Relaxed surfaces of CZr2N (P4/nmm)

Miller indices refer to the conventional cell with roughly a = 3.3 Å, c = 9.3 Å. A slab's termination, or an adsorbate's site, needn't be the most stable one. Unless it was free, the lattice is the bulk crystal's, which may come from another functional.

A (001) slab (2 C, 2 N and 4 Zr atoms), relaxed in RPBE:
8
Lattice="3.3042 0 0 0 3.3042 0 0 0 22.1089" pbc="T T F"
N 2.478 2.478 7.515
Zr 0.826 0.826 7.654
C 0.826 0.826 9.811
Zr 2.478 2.478 9.918
Zr 0.826 0.826 12.191
C 2.478 2.478 12.298
Zr 2.478 2.478 14.455
N 0.826 0.826 14.593

A (001) slab with H added as an adsorbate (8 C, 1 H, 8 N and 16 Zr atoms), relaxed in RPBE with the first 16 atoms held:
33
Lattice="6.6085 0 0 0 6.6085 0 0 0 22.1089" pbc="T T F"
N 2.478 2.478 6.265
N 5.782 2.478 6.265
N 2.478 5.782 6.265
N 5.782 5.782 6.265
Zr 0.826 0.826 6.404
Zr 4.13 0.826 6.404
Zr 0.826 4.13 6.404
Zr 4.13 4.13 6.404
C 0.826 0.826 8.561
C 4.13 0.826 8.561
C 0.826 4.13 8.561
C 4.13 4.13 8.561
Zr 2.478 2.478 8.668
Zr 5.782 2.478 8.668
Zr 2.478 5.782 8.668
Zr 5.782 5.782 8.668
Zr 0.839 0.839 10.964
Zr 4.117 0.839 10.964
C 2.478 2.478 11.031
Zr 0.839 4.117 10.964
Zr 4.117 4.117 10.964
C 5.782 5.782 11.034
C 5.782 2.478 11.056
C 2.478 5.782 11.056
Zr 5.782 2.478 13.231
Zr 2.478 5.782 13.231
Zr 5.782 5.782 13.195
N 0.809 0.809 13.314
N 4.147 0.809 13.314
N 0.809 4.147 13.314
N 4.147 4.147 13.314
Zr 2.478 2.478 13.388
H 2.478 2.478 15.347

A (001) slab with H added as an adsorbate (8 C, 1 H, 8 N and 16 Zr atoms), relaxed in RPBE with the first 16 atoms held:
33
Lattice="6.6085 0 0 0 6.6085 0 0 0 22.1089" pbc="T T F"
N 2.478 2.478 6.265
N 5.782 2.478 6.265
N 2.478 5.782 6.265
N 5.782 5.782 6.265
Zr 0.826 0.826 6.404
Zr 4.13 0.826 6.404
Zr 0.826 4.13 6.404
Zr 4.13 4.13 6.404
C 0.826 0.826 8.561
C 4.13 0.826 8.561
C 0.826 4.13 8.561
C 4.13 4.13 8.561
Zr 2.478 2.478 8.668
Zr 5.782 2.478 8.668
Zr 2.478 5.782 8.668
Zr 5.782 5.782 8.668
Zr 0.833 0.826 10.965
Zr 4.123 0.826 10.965
C 5.782 2.481 11.024
Zr 0.842 4.13 10.958
Zr 4.114 4.13 10.958
C 5.782 5.779 11.024
C 2.478 2.477 11.085
C 2.478 5.784 11.085
N 0.705 0.826 13.213
N 4.251 0.826 13.213
Zr 5.782 2.464 13.18
Zr 5.782 5.797 13.18
Zr 2.478 2.437 13.322
Zr 2.478 5.824 13.322
N 0.848 4.13 13.361
N 4.108 4.13 13.361
H 2.478 0.826 14.839
